Relaxed structures from a DFT study of these cases:
- the reaction In(dmae)2* + Hdmae(g) → In(dmae)3* + H* (on O) (dmae = 2-dimethylaminoethoxide) at a top In atom (originally bonded to 5 O) on bare bixbyite In2O3(111)
- the reaction In(dmae)3* + 3 H* (on O) → In vacancy holding 3 H + In(dmae)3(g) (dmae = 2-dimethylaminoethoxide) at a top In atom (originally bonded to 5 O) on bare bixbyite In2O3(111)
- the reaction In* + 3 Hdmae(g) → In vacancy holding 3 H + In(dmae)3(g) (dmae = 2-dimethylaminoethoxide) at a top In atom (originally bonded to 5 O) on bare bixbyite In2O3(111)
- the etch reaction 1/2 In2O3(s) + 3 Hdmae(g) → In(dmae)3(g) + 1.5 H2O(g) (dmae = 2-dimethylaminoethoxide) of bulk In2O3 (Ia-3)
- a top In atom (originally bonded to 5 O) carrying 2 dmae (the surface has 2 H on its O atoms; dmae = 2-dimethylaminoethoxide) on bare bixbyite In2O3(111)
- a top In atom (originally bonded to 5 O) carrying 3 dmae (the surface has 3 H on its O atoms; dmae = 2-dimethylaminoethoxide) on bare bixbyite In2O3(111)

They can include metastable forms and reference structures, such as a clean host or a free molecule. Learned potentials proposed many of the starting structures, and made any amorphous part.

A slab (C12H33In48N3O75), relaxed in r2SCAN+rVV10 with the first 40 atoms held:
171
Lattice="14.3236 0 0 -7.1618 12.4046 0 0 0 27.5" pbc="T T F"
O -0.072 6.263 6
O 1.769 9.211 6
O -1.705 9.331 6
O 3.417 6.011 6.369
O -3.668 6.436 6.37
O 0.243 12.359 6.369
O 10.505 0.03 6.508
O 8.788 2.981 6.468
O 1.933 3.287 6.508
O 5.347 3.3 6.468
O 7.343 6.12 6.468
O 9.039 9.083 6.508
In -0.003 8.268 6.784
In 6.966 1.944 6.857
In 9.152 5.06 6.857
In 5.36 5.396 6.857
In -1.804 5.543 6.966
In 3.259 8.071 6.965
In -1.463 11.191 6.966
In 10.611 2.016 7.104
In 3.6 2.203 7.105
In 1.517 5.307 7.093
In 7.267 8.181 7.105
In -3.327 8.433 7.094
In 1.802 11.065 7.093
In 0.326 2.225 7.333
In -5.4 11.005 7.333
In 5.066 11.575 7.333
O 1.904 0.682 7.372
O 12.775 1.308 7.37
O 6.798 10.41 7.373
O 5.116 0.781 7.595
O 11.085 4.04 7.595
O 5.277 7.579 7.595
O -0.346 4.232 7.854
O 3.665 9.989 7.854
O -3.326 10.585 7.854
O 1.596 7.308 8.069
O -1.633 7.364 8.07
O 0.03 10.133 8.069
O 7.276 2.161 8.938
O 8.789 5.151 8.938
O 5.433 5.056 8.96
O 10.518 1.81 9.225
O 3.479 2.376 9.239
O 7.472 8.211 9.237
O 1.948 4.854 9.41
O -3.919 8.285 9.357
O 1.967 11.656 9.364
O 0.312 1.995 9.489
O -5.614 11.163 9.478
O 5.285 11.678 9.461
In 5.384 1.28 9.73
In 10.529 3.996 9.722
In 2.053 0.858 9.844
In 12.572 1.375 9.772
In 5.565 7.105 9.785
In 6.84 10.216 9.811
In 7.148 4.126 9.939
In -3.604 10.312 9.948
In 0.005 4.175 9.996
In 3.574 10.345 9.959
In 1.74 6.899 10.146
In -2.037 7.421 10.119
In 0.293 10.475 10.129
In 8.72 1.135 10.219
In 8.95 6.966 10.155
In 3.828 4.234 10.298
O 1.885 9.022 10.435
O -0.33 6.275 10.542
O -1.595 9.531 10.478
O -3.255 12.345 10.517
O -1.936 3.411 10.556
O 5.189 9.037 10.604
O 10.827 5.886 10.68
O 6.818 0.068 10.793
O 3.804 6.411 10.8
O 5.6 3.06 10.945
O 8.905 3.243 10.951
O 7.102 6.065 10.974
O 12.654 0.97 11.818
O 7.147 10.598 11.881
O 1.713 0.98 11.973
H 4.796 2.091 12.071
O 0.272 4.084 12.144
O -3.906 10.124 12.087
O 3.501 10.709 12.073
O 9.168 7.495 12.298
O 9.044 0.718 12.366
H 6.598 2.676 12.368
O 3.242 4.03 12.367
O 1.536 7.028 12.441
O -1.948 7.583 12.587
In 2.09 9.125 12.566
In -1.771 9.638 12.598
O 0.343 10.262 12.564
In -3.739 12.265 12.709
In -1.605 3.006 12.782
In -0.306 6.077 12.78
In 10.688 6.103 12.796
O 4.578 1.636 12.914
In 8.594 9.446 12.897
In 5.32 9.604 12.862
In 7.022 0.111 12.963
In 14.25 0.065 13.016
In 11.031 0.201 12.968
In 9.074 2.961 13.024
In 3.567 6.226 12.966
In 1.658 2.84 13.118
In 7.286 6.306 13.076
O 7.044 2.368 13.197
O -2.035 4.982 13.423
O 8.97 5.023 13.496
O 5.473 5.394 13.512
O 3.768 8.296 13.488
O -1.938 11.472 13.521
O 10.913 2.252 13.647
O 6.924 8.352 13.589
O -0.115 1.984 13.925
O 5.398 11.486 13.94
O -5.443 11.398 13.956
In 4.618 3.503 14.09
O 2.81 5.131 14.666
O 2.855 2.174 14.772
H -5.406 11.722 14.942
H 1.701 7.66 14.99
H -0.693 8.271 15.128
N 0.102 6.325 15.226
H -1.899 6.968 15.234
H 0.725 10.425 15.235
N 7.457 0.083 15.339
H 7.444 2.754 15.336
H 5.494 0.799 15.396
H 9.108 1.428 15.446
H 2.361 12.111 15.398
H -0.983 10.836 15.499
H 0.48 4.279 15.568
H -1.222 4.751 15.609
C -0.928 7.309 15.59
C 1.411 6.866 15.684
C 8.811 0.439 15.789
C 2.557 5.87 15.826
C 0.041 11.095 15.759
O 5.502 3.185 15.918
C -0.215 5.05 15.894
C 6.409 0.946 15.975
H 0.484 1.497 15.973
C 2.49 2.234 16.136
C 6.678 2.465 16.068
H 3.432 6.465 16.131
H 6.785 11.762 16.265
H 2.135 3.237 16.404
N -5.501 12.249 16.421
C 1.381 1.285 16.561
H 3.398 2.076 16.73
H 2.344 5.194 16.665
H 1.267 7.327 16.675
H -0.966 7.447 16.679
H 7.84 10.417 16.717
H -3.428 12.336 16.723
H 0.194 10.994 16.841
H 8.874 0.413 16.884
C 7.655 11.483 16.864
H 6.227 0.554 16.987
H -0.149 5.157 16.985
H -4.17 10.759 17.028
H 7.1 2.69 17.059
C -4.302 11.837 17.14
H 1.164 1.504 17.622
H 7.435 11.662 17.927
H -4.367 12.071 18.213

A slab (C12H33In48N3O75), relaxed in r2SCAN+rVV10 with the first 40 atoms held:
171
Lattice="14.3236 0 0 -7.1618 12.4046 0 0 0 27.5" pbc="T T F"
O -0.072 6.263 6
O 1.769 9.211 6
O -1.705 9.331 6
O 3.417 6.011 6.369
O -3.668 6.436 6.37
O 0.243 12.359 6.369
O 10.505 0.03 6.508
O 8.788 2.981 6.468
O 1.933 3.287 6.508
O 5.347 3.3 6.468
O 7.343 6.12 6.468
O 9.039 9.083 6.508
In -0.003 8.268 6.784
In 6.966 1.944 6.857
In 9.152 5.06 6.857
In 5.36 5.396 6.857
In -1.804 5.543 6.966
In 3.259 8.071 6.965
In -1.463 11.191 6.966
In 10.611 2.016 7.104
In 3.6 2.203 7.105
In 1.517 5.307 7.093
In 7.267 8.181 7.105
In -3.327 8.433 7.094
In 1.802 11.065 7.093
In 0.326 2.225 7.333
In -5.4 11.005 7.333
In 5.066 11.575 7.333
O 1.904 0.682 7.372
O 12.775 1.308 7.37
O 6.798 10.41 7.373
O 5.116 0.781 7.595
O 11.085 4.04 7.595
O 5.277 7.579 7.595
O -0.346 4.232 7.854
O 3.665 9.989 7.854
O -3.326 10.585 7.854
O 1.596 7.308 8.069
O -1.633 7.364 8.07
O 0.03 10.133 8.069
O 7.292 2.174 8.935
O 5.449 5.059 8.961
O 8.799 5.136 8.951
O 10.512 1.813 9.239
O 3.477 2.377 9.235
O 7.466 8.206 9.242
O 1.955 4.858 9.4
O -3.925 8.283 9.359
O 1.97 11.674 9.396
O 0.321 1.997 9.485
O -5.615 11.16 9.481
O 5.287 11.675 9.457
In 5.368 1.285 9.686
In 12.582 1.373 9.764
In 10.515 3.977 9.759
In 5.562 7.105 9.795
In 6.843 10.217 9.824
In 2.047 0.858 9.874
In -3.603 10.31 9.948
In 7.171 4.121 9.954
In 0.011 4.183 9.986
In 3.578 10.35 9.955
In 1.74 6.9 10.146
In -2.046 7.416 10.117
In 0.3 10.456 10.125
In 8.949 6.964 10.162
In 8.717 1.158 10.257
In 3.839 4.24 10.271
O 1.907 9.019 10.418
O -1.922 3.408 10.538
O -0.338 6.281 10.539
O -1.603 9.525 10.474
O -3.26 12.338 10.51
O 5.188 9.04 10.62
O 6.796 0.07 10.706
O 10.823 5.88 10.692
O 3.804 6.397 10.814
O 5.612 3.052 10.926
O 7.101 6.059 10.985
O 8.897 3.221 11.055
O 12.694 0.946 11.799
H 4.853 2.009 11.949
O 7.157 10.603 11.892
O 1.729 1 12.004
O 0.302 4.106 12.123
O -3.885 10.128 12.104
O 3.48 10.731 12.067
H 6.628 2.77 12.334
O 3.335 3.947 12.34
O 9.169 7.5 12.294
O 1.524 7.043 12.413
O 8.888 0.724 12.506
O 0.323 10.276 12.484
O -1.963 7.584 12.606
In 2.075 9.136 12.554
In -1.763 9.634 12.602
In -1.559 3.005 12.738
In -3.768 12.242 12.732
In 6.826 0.184 12.81
O 4.751 1.461 12.765
In -0.312 6.094 12.786
In 10.688 6.09 12.807
In 11.018 0.206 12.934
In 8.594 9.44 12.898
In 5.312 9.608 12.874
In 14.261 0.081 13.043
In 3.527 6.197 12.983
In 7.274 6.318 13.081
In 1.673 2.92 13.178
In 9.032 2.944 13.237
O 6.936 2.54 13.25
O -2.018 4.963 13.414
O 10.965 2.242 13.506
O 5.442 5.413 13.535
O 3.745 8.29 13.48
O 8.966 5.062 13.552
O 6.915 8.354 13.595
O -1.913 11.445 13.615
O -0.088 2.013 13.947
In 4.778 3.381 13.908
O 5.387 11.497 13.928
O -5.448 11.37 13.972
O 2.413 5.064 14.464
O 2.982 2.069 14.65
H -0.088 8.777 14.78
H 1.529 8.05 14.956
H -5.215 11.624 14.957
H -2.046 7.477 15.144
N -0.089 6.714 15.195
H 9.069 0.297 15.318
H 7.162 4.205 15.262
C 0.507 8.047 15.335
H 10.62 1.141 15.584
H 7.01 1.527 15.608
N 8.918 2.372 15.646
H -1.917 5.783 15.643
C 2.151 5.622 15.722
C -1.461 6.767 15.729
H 0.194 4.752 15.85
H 2.632 6.605 15.833
C 9.576 1.08 15.888
O 5.383 3.29 15.862
H 10.699 3.434 15.916
H 0.727 1.085 15.974
C 2.576 2.182 16.007
C 0.665 5.728 16.013
C 6.729 3.589 16.066
H 9.227 4.393 16.142
H 4.246 0.236 16.186
C 7.544 2.295 16.176
H 1.995 3.099 16.164
C 9.689 3.425 16.328
H 0.531 8.356 16.39
N -4.935 12.106 16.399
C 1.68 1.064 16.512
H 2.583 5.004 16.523
H 3.476 2.273 16.623
H -3.206 10.973 16.692
H -1.445 7.09 16.779
H 7.518 11.24 16.763
C -3.538 12.005 16.814
H 9.527 0.816 16.953
H 6.836 4.173 16.993
H -5.425 10.153 16.986
H 0.533 5.994 17.075
C -5.783 11.173 17.138
H 7.581 1.953 17.223
H 9.731 3.235 17.41
H 1.476 1.289 17.574
H -3.404 12.297 17.866
H -5.783 11.391 18.215

A slab (C12H33In48N3O75), relaxed in r2SCAN+rVV10 with the first 40 atoms held:
171
Lattice="14.3236 0 0 -7.1618 12.4046 0 0 0 27.5" pbc="T T F"
O -0.072 6.263 6
O 1.769 9.211 6
O -1.705 9.331 6
O 3.417 6.011 6.369
O -3.668 6.436 6.37
O 0.243 12.359 6.369
O 10.505 0.03 6.508
O 8.788 2.981 6.468
O 1.933 3.287 6.508
O 5.347 3.3 6.468
O 7.343 6.12 6.468
O 9.039 9.083 6.508
In -0.003 8.268 6.784
In 6.966 1.944 6.857
In 9.152 5.06 6.857
In 5.36 5.396 6.857
In -1.804 5.543 6.966
In 3.259 8.071 6.965
In -1.463 11.191 6.966
In 10.611 2.016 7.104
In 3.6 2.203 7.105
In 1.517 5.307 7.093
In 7.267 8.181 7.105
In -3.327 8.433 7.094
In 1.802 11.065 7.093
In 0.326 2.225 7.333
In -5.4 11.005 7.333
In 5.066 11.575 7.333
O 1.904 0.682 7.372
O 12.775 1.308 7.37
O 6.798 10.41 7.373
O 5.116 0.781 7.595
O 11.085 4.04 7.595
O 5.277 7.579 7.595
O -0.346 4.232 7.854
O 3.665 9.989 7.854
O -3.326 10.585 7.854
O 1.596 7.308 8.069
O -1.633 7.364 8.07
O 0.03 10.133 8.069
O 7.289 2.158 8.934
O 8.8 5.163 8.934
O 5.438 5.062 8.958
O 10.517 1.81 9.232
O 3.487 2.374 9.236
O 7.454 8.212 9.243
O 1.959 4.851 9.405
O -3.922 8.301 9.354
O 1.963 11.661 9.381
O 0.318 1.987 9.49
O -5.622 11.169 9.479
O 5.272 11.678 9.461
In 5.38 1.259 9.708
In 10.548 4.003 9.721
In 12.576 1.373 9.77
In 5.554 7.104 9.801
In 6.829 10.221 9.809
In 2.059 0.86 9.897
In 7.17 4.133 9.906
In 0.021 4.165 9.995
In -3.613 10.338 9.961
In 3.563 10.347 9.961
In 1.741 6.893 10.146
In 8.95 6.98 10.146
In -2.039 7.428 10.11
In 0.283 10.468 10.133
In 8.715 1.142 10.241
In 3.843 4.222 10.274
O 1.878 9.014 10.439
O -1.92 3.408 10.547
O -0.334 6.274 10.539
O -1.608 9.528 10.486
O -3.25 12.36 10.547
O 5.164 9.036 10.614
O 10.83 5.898 10.675
O 6.819 0.06 10.778
O 3.796 6.379 10.829
O 5.641 3.056 10.921
O 8.927 3.263 10.955
O 7.102 6.053 10.977
O 12.649 0.973 11.823
O 7.103 10.622 11.868
O 1.739 1.005 12.013
H 5.145 1.935 11.988
O 0.331 4.077 12.13
O -3.923 10.169 12.094
O 3.454 10.733 12.08
H 6.796 2.898 12.28
O 9.159 7.527 12.266
O 8.937 0.802 12.44
O 3.397 3.899 12.361
O 1.526 7.014 12.44
O 0.306 10.269 12.545
O -1.952 7.583 12.615
In 2.058 9.125 12.569
In -1.83 9.638 12.604
O 5.019 1.412 12.821
In -1.563 2.994 12.767
In -0.315 6.056 12.77
In 10.704 6.149 12.79
In 8.567 9.467 12.861
In 5.289 9.613 12.872
In -3.756 12.326 12.864
In 6.921 0.084 12.956
In 14.255 0.087 13.03
In 10.996 0.219 12.965
In 9.151 3.055 13.036
In 3.505 6.183 13
In 7.294 6.343 13.069
O 7.078 2.848 13.223
In 1.706 2.915 13.236
O -2.037 4.949 13.357
O 9.015 5.112 13.545
O 3.724 8.285 13.497
O 10.939 2.255 13.643
O 5.439 5.5 13.551
O 6.902 8.37 13.572
O -1.99 11.382 13.665
In 4.979 3.438 13.78
O 5.368 11.505 13.936
O -0.094 2.012 13.959
O -5.528 11.331 13.965
O 2.922 1.641 14.506
O 2.409 4.896 14.461
H -0.055 8.562 14.802
H 1.543 7.812 14.993
H -5.513 11.519 14.988
N -0.116 6.515 15.191
H -2.044 7.353 15.15
H 0.91 10.574 15.193
N 7.459 0.175 15.321
H 2.384 12.334 15.335
H 9.031 1.62 15.377
C 0.519 7.823 15.364
H 5.453 0.705 15.507
H 7.371 2.799 15.456
H -0.826 10.817 15.49
H -1.982 5.641 15.61
C 8.799 0.621 15.733
H 0.105 4.513 15.747
C 2.083 5.353 15.746
C -1.49 6.604 15.72
C 0.174 11.169 15.735
O 5.35 3.14 15.766
H 0.645 1.343 15.941
C 2.762 1.695 15.914
C 6.383 0.943 16.024
C 0.589 5.47 15.979
H 2.578 6.312 15.957
C 6.533 2.483 16.09
H 2.708 2.741 16.231
H 6.631 11.786 16.234
H 3.668 1.313 16.393
H 0.531 8.123 16.422
C 1.531 1.012 16.492
H 2.459 4.663 16.515
N -5.612 11.944 16.461
H 8.884 0.611 16.827
H -1.466 6.903 16.776
H 7.429 10.323 16.817
H 0.361 11.076 16.812
H -3.56 11.654 16.813
C 7.418 11.412 16.891
H 6.31 0.538 17.044
H 0.424 5.678 17.049
H 6.811 2.76 17.117
H -4.601 10.285 17.221
C -4.522 11.373 17.241
H 1.434 1.346 17.54
H 7.192 11.696 17.929
H -4.554 11.705 18.29

A slab (C12H33In48N3O75), relaxed in r2SCAN+rVV10 with the first 40 atoms held:
171
Lattice="14.3236 0 0 -7.1618 12.4046 0 0 0 27.5" pbc="T T F"
O -0.072 6.263 6
O 1.769 9.211 6
O -1.705 9.331 6
O 3.417 6.011 6.369
O -3.668 6.436 6.37
O 0.243 12.359 6.369
O 10.505 0.03 6.508
O 8.788 2.981 6.468
O 1.933 3.287 6.508
O 5.347 3.3 6.468
O 7.343 6.12 6.468
O 9.039 9.083 6.508
In -0.003 8.268 6.784
In 6.966 1.944 6.857
In 9.152 5.06 6.857
In 5.36 5.396 6.857
In -1.804 5.543 6.966
In 3.259 8.071 6.965
In -1.463 11.191 6.966
In 10.611 2.016 7.104
In 3.6 2.203 7.105
In 1.517 5.307 7.093
In 7.267 8.181 7.105
In -3.327 8.433 7.094
In 1.802 11.065 7.093
In 0.326 2.225 7.333
In -5.4 11.005 7.333
In 5.066 11.575 7.333
O 1.904 0.682 7.372
O 12.775 1.308 7.37
O 6.798 10.41 7.373
O 5.116 0.781 7.595
O 11.085 4.04 7.595
O 5.277 7.579 7.595
O -0.346 4.232 7.854
O 3.665 9.989 7.854
O -3.326 10.585 7.854
O 1.596 7.308 8.069
O -1.633 7.364 8.07
O 0.03 10.133 8.069
O 7.208 2.211 8.964
O 5.432 5.005 8.994
O 8.818 5.15 8.953
O 10.497 1.826 9.235
O 7.49 8.213 9.222
O 3.519 2.402 9.267
O -3.921 8.296 9.35
O 1.938 4.861 9.407
O 1.961 11.665 9.357
O 5.27 11.681 9.449
O 0.318 1.993 9.465
O -5.598 11.171 9.471
In 5.351 1.257 9.724
In 12.576 1.364 9.78
In 10.511 3.983 9.768
In 5.589 7.114 9.756
In 6.843 10.226 9.792
In 2.049 0.861 9.863
In 0.004 4.144 9.97
In 7.184 4.154 9.967
In -3.6 10.332 9.957
In 3.554 10.335 9.971
In 1.729 6.923 10.139
In -2.058 7.437 10.107
In 0.311 10.439 10.116
In 8.711 1.156 10.22
In 8.969 6.989 10.178
In 3.769 4.27 10.336
O -1.936 3.404 10.543
O -0.339 6.273 10.471
O 1.874 9.008 10.499
O 5.186 9.042 10.544
O -1.595 9.533 10.458
O -3.257 12.374 10.595
O 6.812 0.063 10.693
O 10.841 5.884 10.706
O 3.798 6.441 10.72
O 5.574 3.059 11.038
O 8.844 3.221 11.045
O 7.118 6.09 10.952
O 12.732 0.941 11.805
O 7.14 10.576 11.841
O 1.684 0.996 11.936
H 5.801 2.898 11.975
O 0.293 4.04 12.097
O -3.864 10.091 12.076
O 3.446 10.742 12.051
O 9.2 7.51 12.325
O 8.999 0.709 12.388
O 3.189 4.182 12.45
O 1.514 6.998 12.485
O 0.303 10.285 12.496
In -0.336 6.049 12.609
O -1.926 7.586 12.582
In -1.798 9.653 12.586
In 2.049 9.132 12.701
In 7.025 0.014 12.8
In -1.546 2.979 12.77
In 10.706 6.08 12.828
In 5.368 9.661 12.785
In -3.851 12.214 12.802
In 11.052 0.215 12.899
In 3.692 6.377 12.858
In 8.604 9.489 12.965
In 14.29 0.01 13.112
In 1.677 2.783 13.144
In 7.329 6.356 13.058
In 8.955 2.89 13.212
O 3.869 8.37 13.327
O 6.933 2.079 13.375
O 5.539 5.36 13.35
O 10.935 2.273 13.471
O -1.956 4.998 13.459
O 8.96 5.014 13.478
O -1.913 11.551 13.482
O 6.924 8.359 13.578
O 3.713 1.707 13.791
O -5.482 11.359 13.934
O 5.358 11.486 13.929
O -0.096 1.951 13.952
H 6.432 2.347 14.207
In 4.256 3.957 14.37
H 3.686 1.47 14.763
O 3.468 5.966 14.949
H 1.411 6.272 15.009
H -0.354 9.564 15.006
H 1.463 11.012 14.995
O 2.232 3.54 15.084
N 1.641 8.928 15.143
H -0.146 7.803 15.164
H 3.128 10.422 15.263
O 5.739 3.028 15.449
H 10.813 3.847 15.507
H 7.21 4.508 15.484
C 0.225 8.775 15.491
C 2.077 10.279 15.528
H 10.766 1.49 15.622
C 2.325 6.453 15.599
H 9.216 0.616 15.711
H 3.514 8.218 15.738
H 1.368 1.002 15.753
N 9.061 2.712 15.754
H -4.39 11.636 15.848
C 2.472 7.957 15.917
H 9.382 4.781 15.967
C 9.782 1.471 16.084
C 6.755 3.734 16.123
C 9.919 3.85 16.131
C 1.683 3.051 16.286
H 0.598 3.213 16.272
N 3.294 1.146 16.52
C 1.891 1.563 16.531
H 7.369 1.746 16.517
H 2.185 5.916 16.543
H -2.733 11.791 16.483
C 7.825 2.738 16.568
H 0.076 8.857 16.577
H 1.957 10.449 16.608
C -3.773 12.095 16.623
H 6.345 4.245 17.004
H 2.241 8.133 16.979
H 2.091 3.633 17.124
H 9.89 1.365 17.173
H 10.207 3.768 17.189
H 1.414 1.307 17.496
H 4.065 2.845 17.499
H 5.079 1.411 17.569
C 4.047 1.761 17.603
H 8.114 2.911 17.616
H -4.117 11.738 17.609
H 3.614 1.503 18.585

A molecule (C12H30InN3O3), relaxed in r2SCAN+rVV10:
49
C12H30InN3O3
In -0.278 0.024 -0.315
O 0.972 -0.649 -1.808
C 2.176 -1.239 -1.461
C 2.85 -0.561 -0.262
N 1.908 -0.453 0.857
C 1.737 -1.738 1.533
C 2.312 0.536 1.852
H 2.06 -2.318 -1.244
H 2.884 -1.179 -2.302
H 3.762 -1.103 0.036
H 3.136 0.452 -0.549
H 1.478 -2.509 0.811
H 0.936 -1.644 2.266
H 2.665 -2.037 2.042
H 1.505 0.65 2.576
H 2.498 1.495 1.373
H 3.231 0.228 2.371
O -0.908 0.118 1.663
C -1.906 -0.782 2.019
C -2.641 -1.394 0.821
N -1.69 -1.953 -0.16
C -1.12 -3.212 0.317
C -2.333 -2.184 -1.461
H -2.674 -0.29 2.638
H -1.495 -1.598 2.646
H -3.189 -0.606 0.302
H -3.348 -2.169 1.156
H -1.894 -3.991 0.368
H -0.693 -3.086 1.308
H -0.341 -3.543 -0.371
H -3.118 -2.948 -1.372
H -2.75 -1.248 -1.82
H -1.579 -2.529 -2.17
O -1.961 0.73 -1.332
C -2.075 2.099 -1.47
C -0.717 2.744 -1.698
N 0.236 2.409 -0.616
C 1.583 2.761 -1.067
C -0.1 3.133 0.617
H -2.7 2.356 -2.341
H -2.566 2.569 -0.596
H -0.793 3.839 -1.793
H -0.299 2.338 -2.622
H 1.629 3.814 -1.377
H 1.856 2.125 -1.909
H 2.302 2.615 -0.263
H 0.628 2.891 1.39
H -0.098 4.218 0.445
H -1.078 2.819 0.975

A molecule (C12H30InN3O3), relaxed in r2SCAN+rVV10:
49
C12H30InN3O3
In 0.346 0.018 -0.4
O -1.051 0.298 -1.87
C -2.379 -0.034 -1.65
C -2.668 -0.452 -0.208
N -2.063 0.478 0.749
C -2.693 1.789 0.632
C -2.206 -0.034 2.109
H -3.033 0.812 -1.916
H -2.699 -0.872 -2.295
H -3.757 -0.538 -0.044
H -2.228 -1.436 -0.011
H -2.493 2.214 -0.351
H -2.297 2.459 1.395
H -3.784 1.724 0.772
H -1.738 0.654 2.812
H -1.689 -0.988 2.188
H -3.266 -0.153 2.383
O 2.122 0.375 -1.407
C 2.865 1.474 -1.021
C 2.527 1.919 0.398
N 1.069 2.091 0.566
C 0.751 2.232 1.988
C 0.586 3.245 -0.197
H 3.944 1.247 -1.034
H 2.73 2.325 -1.714
H 3.047 2.852 0.666
H 2.828 1.135 1.098
H 1.284 3.087 2.426
H 1.026 1.314 2.504
H -0.319 2.395 2.107
H -0.48 3.373 -0.02
H 1.11 4.162 0.104
H 0.74 3.078 -1.262
O 0.685 -0.898 1.429
C 1.246 -2.169 1.346
C 0.581 -3.015 0.262
N 0.657 -2.339 -1.043
C 1.983 -2.515 -1.65
C -0.361 -2.829 -1.972
H 1.117 -2.701 2.301
H 2.335 -2.129 1.16
H -0.477 -3.123 0.516
H 1.025 -4.021 0.205
H 2.753 -2.137 -0.985
H 2.038 -1.936 -2.569
H 2.161 -3.579 -1.863
H -0.186 -3.884 -2.229
H -1.349 -2.74 -1.524
H -0.34 -2.225 -2.879
